Relaxed structures: Pm-3m LaPb3(110) on Pm-3m NbIr3(110)

2 cells of LaPb3(110) on 3 of NbIr3(110), with [1-10] along [1-11]; the film is strained by −3.2% and −3.2% in the plane and +4.4% along its normal. The learned potential PET-MAD placed the film on the substrate, for up to three pairs of terminations. DFT then relaxed up to 6 Å on each side of the interface, with the rest of the substrate held and the rest of the film rigid, and the same atoms of each slab alone.

The interface (45 Ir, 8 La, 15 Nb and 24 Pb atoms), relaxed in r2SCAN+rVV10:
92
Lattice="3.8878 5.4981 0 -7.7755 5.4981 0 0 0 40.96" pbc="T T F"
Nb -3.886 2.751 6.74
Nb 0.002 2.751 6.74
Nb -3.886 8.249 6.74
Ir -3.887 5.492 6.754
Ir 0.001 5.492 6.754
Ir -3.887 10.99 6.754
Ir -1.944 1.382 7.903
Ir -1.944 4.11 7.901
Ir 1.944 4.11 7.901
Ir -5.832 6.88 7.903
Ir -1.944 6.88 7.903
Ir -1.944 9.608 7.901
Ir -0.001 2.746 9.335
Ir -3.889 8.244 9.335
Ir -0.001 8.244 9.335
Nb 0 0 9.355
Nb -3.888 5.498 9.355
Nb 0 5.498 9.355
Ir -1.944 1.375 10.727
Ir -1.943 4.119 10.729
Ir 1.945 4.119 10.729
Ir -5.831 6.873 10.727
Ir -1.944 6.873 10.727
Ir -1.943 9.617 10.729
Ir 0 0 12.105
Nb -3.888 2.749 12.105
Nb 0 2.749 12.105
Ir -3.888 5.498 12.105
Ir 0 5.498 12.105
Nb -3.888 8.247 12.105
Ir -1.944 1.375 13.479
Ir -5.832 4.124 13.479
Ir -1.944 4.124 13.479
Ir 1.944 4.124 13.479
Ir -5.832 6.873 13.479
Ir -1.944 6.873 13.479
Ir 0.004 2.749 14.847
Ir -0.003 8.248 14.845
Nb -7.772 5.499 14.917
Nb -3.89 5.498 14.899
Nb -0.003 5.498 14.895
Ir -3.888 8.251 14.854
Ir -5.836 4.13 16.201
Ir -1.937 4.116 16.192
Ir 1.933 4.14 16.179
Ir -5.833 6.872 16.205
Ir -1.941 6.87 16.191
Ir 1.938 6.865 16.179
Nb -3.879 2.767 17.603
Ir -3.872 5.515 17.564
Ir -0.008 5.498 17.574
Ir 3.855 5.484 17.622
Nb 0.028 2.74 17.653
Nb -3.882 8.247 17.669
Ir -1.913 4.123 18.906
Ir -5.853 4.162 18.931
Ir -5.806 6.875 18.919
Ir -1.951 6.897 18.896
Ir 1.916 6.857 18.931
Ir 1.95 4.121 19.003
Pb -3.982 2.826 20.575
Pb -0.133 2.474 20.703
La -3.925 8.524 21.009
Pb -2.464 5.546 21.177
Pb -5.626 5.591 21.406
La 1.003 5.454 21.458
Pb 1.721 2.794 23.724
Pb 3.718 5.488 23.694
Pb -0.193 8.187 23.839
Pb -1.977 5.536 24.067
Pb -3.146 8.311 25.346
Pb 0.902 5.478 25.474
La -1.077 2.72 25.728
La -5.041 5.514 25.663
Pb 1.808 2.767 27.427
Pb -2.08 5.516 27.427
Pb 3.751 5.516 27.427
Pb -0.136 8.265 27.427
Pb -1.099 2.774 29.169
Pb -4.987 5.523 29.169
La 0.846 5.537 29.209
La -3.042 8.286 29.209
Pb 1.79 2.744 30.951
Pb -2.098 5.493 30.951
Pb 3.657 5.381 31.084
Pb -0.23 8.13 31.084
La -1.097 2.788 32.589
La -4.984 5.537 32.589
Pb 0.816 5.498 33.199
Pb -3.072 8.248 33.199
Pb 3.776 5.56 34.272
Pb -0.112 8.309 34.272

The strained slab of Pm-3m LaPb3(110) alone (8 La and 24 Pb atoms), relaxed in r2SCAN+rVV10:
32
Lattice="3.8878 5.4981 0 -7.7755 5.4981 0 0 0 28" pbc="T T F"
Pb -3.949 2.793 7.084
Pb -2.07 5.454 7.119
Pb -0.957 2.695 8.373
Pb -5.042 5.58 8.374
La 0.875 5.537 8.987
La -2.972 8.256 8.986
Pb 1.82 2.706 10.435
Pb -3.912 2.848 10.417
Pb -0.043 0.07 10.509
Pb -2.052 5.477 10.455
La -1.067 2.792 12.299
La -4.91 5.509 12.299
Pb 0.924 5.508 12.369
Pb -3.013 8.291 12.368
Pb 1.845 2.739 14.098
Pb -2.043 5.488 14.098
Pb 3.788 5.488 14.098
Pb -0.099 8.237 14.098
Pb -1.062 2.746 15.84
Pb -4.95 5.495 15.84
La 0.883 5.509 15.88
La -3.005 8.258 15.88
Pb 1.827 2.716 17.622
Pb -2.061 5.465 17.622
Pb 3.694 5.353 17.755
Pb -0.193 8.102 17.755
La -1.06 2.76 19.26
La -4.948 5.509 19.26
Pb 0.853 5.471 19.87
Pb -3.035 8.22 19.87
Pb 3.813 5.532 20.943
Pb -0.075 8.281 20.943

The interface (45 Ir, 8 La, 15 Nb and 24 Pb atoms), relaxed in r2SCAN+rVV10:
92
Lattice="3.8878 5.4981 0 -7.7755 5.4981 0 0 0 40.32" pbc="T T F"
Nb -3.886 2.751 6.664
Nb 0.002 2.751 6.664
Ir -3.887 5.492 6.677
Ir 0.001 5.492 6.677
Nb -3.886 8.249 6.664
Ir -3.887 10.99 6.677
Ir -1.944 1.382 7.826
Ir -1.944 4.11 7.825
Ir 1.944 4.11 7.825
Ir -5.832 6.88 7.826
Ir -1.944 6.88 7.826
Ir -1.944 9.608 7.825
Nb 0 0 9.279
Ir -0.001 2.746 9.258
Nb -3.888 5.498 9.279
Nb 0 5.498 9.279
Ir -3.889 8.244 9.258
Ir -0.001 8.244 9.258
Ir -1.944 1.375 10.65
Ir -1.943 4.119 10.653
Ir 1.945 4.119 10.653
Ir -5.831 6.873 10.65
Ir -1.944 6.873 10.65
Ir -1.943 9.617 10.653
Ir 0 0 12.028
Nb -3.888 2.749 12.028
Nb 0 2.749 12.028
Ir -3.888 5.498 12.028
Ir 0 5.498 12.028
Nb -3.888 8.247 12.028
Ir -1.944 1.375 13.403
Ir -5.832 4.124 13.403
Ir -1.944 4.124 13.403
Ir 1.944 4.124 13.403
Ir -5.832 6.873 13.403
Ir -1.944 6.873 13.403
Ir 0.003 2.747 14.775
Ir -3.89 2.751 14.775
Nb -3.887 5.499 14.797
Nb 0.001 5.498 14.809
Nb 3.887 5.497 14.797
Ir -3.888 8.247 14.774
Ir -1.944 1.383 16.125
Ir -1.943 4.114 16.125
Ir 1.94 4.122 16.117
Ir -5.832 6.878 16.117
Ir -1.939 6.873 16.117
Ir -1.943 9.615 16.117
Ir 0.001 0.01 17.464
Ir -3.888 5.487 17.465
Ir 0.001 5.497 17.488
Nb -0.031 2.741 17.61
Nb -3.854 2.756 17.609
Nb -3.886 8.246 17.584
Ir 1.948 4.107 18.814
Ir -5.853 4.159 18.825
Ir -5.81 6.836 18.826
Ir -1.943 6.887 18.812
Ir -1.917 4.163 18.892
Ir 1.921 6.83 18.893
Pb -3.744 5.701 20.515
Pb -4.019 10.794 20.517
Pb 0.004 5.493 20.656
Pb 1.485 2.739 21.145
Pb -1.45 8.255 21.135
La -1.929 2.743 21.512
La -5.817 5.491 23.051
Pb -3.867 8.237 23.065
Pb -2.591 5.384 24.179
Pb 2.633 5.593 24.195
Pb 0.754 2.766 24.543
Pb -0.722 8.22 24.549
Pb -1.928 2.741 26.33
Pb -5.816 5.49 26.33
La 0.016 5.49 26.33
La -3.872 8.24 26.33
Pb 0.988 2.741 28.146
Pb -2.9 5.49 28.146
Pb 2.932 5.49 28.146
Pb -0.956 8.24 28.146
Pb 0.016 5.483 29.815
Pb -3.871 8.232 29.815
La -1.936 2.738 29.934
La -5.824 5.487 29.934
Pb 0.911 2.635 31.837
Pb -2.976 5.384 31.837
Pb 3.001 5.59 31.841
Pb -0.887 8.339 31.841
La 0.01 5.489 33.133
La -3.877 8.238 33.133
Pb -1.922 2.734 33.667
Pb -5.81 5.483 33.667

The strained slab of Pm-3m LaPb3(110) alone (8 La and 24 Pb atoms), relaxed in r2SCAN+rVV10:
32
Lattice="3.8878 5.4981 0 -7.7755 5.4981 0 0 0 25.92" pbc="T T F"
Pb 1.032 2.773 6.678
Pb 2.911 5.426 6.686
Pb -2.855 5.521 6.678
Pb -0.976 8.174 6.684
Pb 0.028 5.474 8.139
Pb -3.858 8.222 8.137
La -1.915 2.725 8.564
La -5.801 5.474 8.561
Pb 1.016 2.745 10.178
Pb -2.874 5.494 10.179
Pb 2.932 5.455 10.18
Pb -0.957 8.204 10.18
Pb -1.913 2.726 11.981
Pb -5.801 5.475 11.981
La 0.031 5.475 11.981
La -3.857 8.224 11.981
Pb 1.003 2.726 13.797
Pb -2.885 5.475 13.797
Pb 2.947 5.475 13.797
Pb -0.941 8.224 13.797
Pb 0.031 5.468 15.466
Pb -3.857 8.217 15.466
La -1.922 2.723 15.586
La -5.809 5.472 15.586
Pb 0.926 2.619 17.488
Pb -2.962 5.369 17.488
Pb 3.016 5.575 17.493
Pb -0.872 8.324 17.493
La 0.025 5.474 18.785
La -3.863 8.223 18.785
Pb -1.907 2.719 19.319
Pb -5.795 5.468 19.319

The interface (45 Ir, 8 La, 15 Nb and 24 Pb atoms), relaxed in r2SCAN+rVV10:
92
Lattice="3.8878 5.4981 0 -7.7755 5.4981 0 0 0 40.32" pbc="T T F"
Nb -3.886 2.751 6.606
Nb 0.002 2.751 6.606
Ir -3.887 5.492 6.619
Ir 0.001 5.492 6.619
Nb -3.886 8.249 6.606
Ir -3.887 10.99 6.619
Ir -1.944 1.382 7.768
Ir -1.944 4.11 7.767
Ir 1.944 4.11 7.767
Ir -5.832 6.88 7.768
Ir -1.944 6.88 7.768
Ir -1.944 9.608 7.767
Nb 0 0 9.22
Ir -0.001 2.746 9.2
Nb -3.888 5.498 9.22
Nb 0 5.498 9.22
Ir -3.889 8.244 9.2
Ir -0.001 8.244 9.2
Ir -1.944 1.375 10.592
Ir -1.943 4.119 10.595
Ir 1.945 4.119 10.595
Ir -5.831 6.873 10.592
Ir -1.944 6.873 10.592
Ir -1.943 9.617 10.595
Ir 0 0 11.97
Nb -3.888 2.749 11.97
Nb 0 2.749 11.97
Ir -3.888 5.498 11.97
Ir 0 5.498 11.97
Nb -3.888 8.247 11.97
Ir -1.944 1.375 13.345
Ir -5.832 4.124 13.345
Ir -1.944 4.124 13.345
Ir 1.944 4.124 13.345
Ir -5.832 6.873 13.345
Ir -1.944 6.873 13.345
Ir 0 2.747 14.707
Ir -3.888 2.751 14.71
Nb -7.767 5.491 14.749
Nb -3.892 5.504 14.736
Ir -3.887 8.248 14.715
Nb -0.007 5.501 14.762
Ir -1.938 1.371 16.049
Ir 1.945 4.129 16.05
Ir -1.948 6.874 16.046
Ir -5.836 4.129 16.053
Ir -1.948 4.127 16.053
Ir -5.831 6.877 16.056
Ir -3.899 5.51 17.403
Nb -3.821 2.738 17.519
Nb -0.031 2.744 17.467
Ir -0.018 5.523 17.459
Ir -3.867 10.973 17.453
Nb -3.929 8.27 17.588
Ir -1.959 4.136 18.784
Ir 1.898 4.13 18.777
Ir 1.955 6.845 18.799
Ir -5.87 6.864 18.791
Ir -1.942 6.908 18.764
Ir -1.885 9.566 18.778
Pb 0.022 2.836 20.44
Pb -3.855 5.588 20.365
La -3.917 10.251 20.706
La -0.053 7.299 20.869
Pb -3.209 7.325 23.023
Pb -1.284 1.794 23.123
Pb -5.176 4.532 23.086
Pb 0.683 4.538 23.065
Pb -0.376 7.29 24.721
Pb -4.214 10.029 24.686
La -2.275 4.525 24.945
La -6.15 7.275 24.941
Pb -1.292 1.776 26.628
Pb -5.18 4.525 26.628
Pb 0.652 4.525 26.628
Pb -3.236 7.274 26.628
Pb -2.264 4.525 28.444
Pb -6.152 7.274 28.444
La -0.32 7.274 28.444
La -4.208 10.023 28.444
Pb -1.303 1.76 30.239
Pb -5.191 4.508 30.239
Pb 0.67 4.548 30.242
Pb -3.218 7.297 30.242
La -2.267 4.524 31.864
La -6.155 7.273 31.864
Pb -0.315 7.274 32.272
Pb -4.203 10.023 32.272
Pb -1.327 1.73 33.824
Pb -5.215 4.479 33.824
Pb 0.693 4.573 33.804
Pb -3.195 7.322 33.804

The strained slab of Pm-3m LaPb3(110) alone (8 La and 24 Pb atoms), relaxed in r2SCAN+rVV10:
32
Lattice="3.8878 5.4981 0 -7.7755 5.4981 0 0 0 25.92" pbc="T T F"
Pb -2.319 4.529 6.612
Pb -6.208 7.279 6.611
La -0.374 7.279 7.076
La -4.262 10.028 7.076
Pb -1.283 1.871 8.445
Pb 0.535 4.442 8.446
Pb -5.17 4.62 8.445
Pb -3.352 7.19 8.445
La -2.317 4.531 10.332
La -6.205 7.28 10.332
Pb -0.374 7.279 10.386
Pb -4.261 10.028 10.387
Pb -1.345 1.783 12.117
Pb -5.233 4.532 12.117
Pb 0.599 4.532 12.117
Pb -3.289 7.281 12.117
Pb -2.317 4.532 13.933
Pb -6.205 7.281 13.933
La -0.373 7.281 13.933
La -4.261 10.03 13.933
Pb -1.356 1.767 15.729
Pb -5.244 4.516 15.729
Pb 0.616 4.555 15.731
Pb -3.271 7.304 15.731
La -2.321 4.531 17.354
La -6.208 7.28 17.354
Pb -0.369 7.281 17.761
Pb -4.256 10.03 17.761
Pb -1.38 1.737 19.313
Pb -5.268 4.486 19.313
Pb 0.64 4.58 19.294
Pb -3.248 7.329 19.294
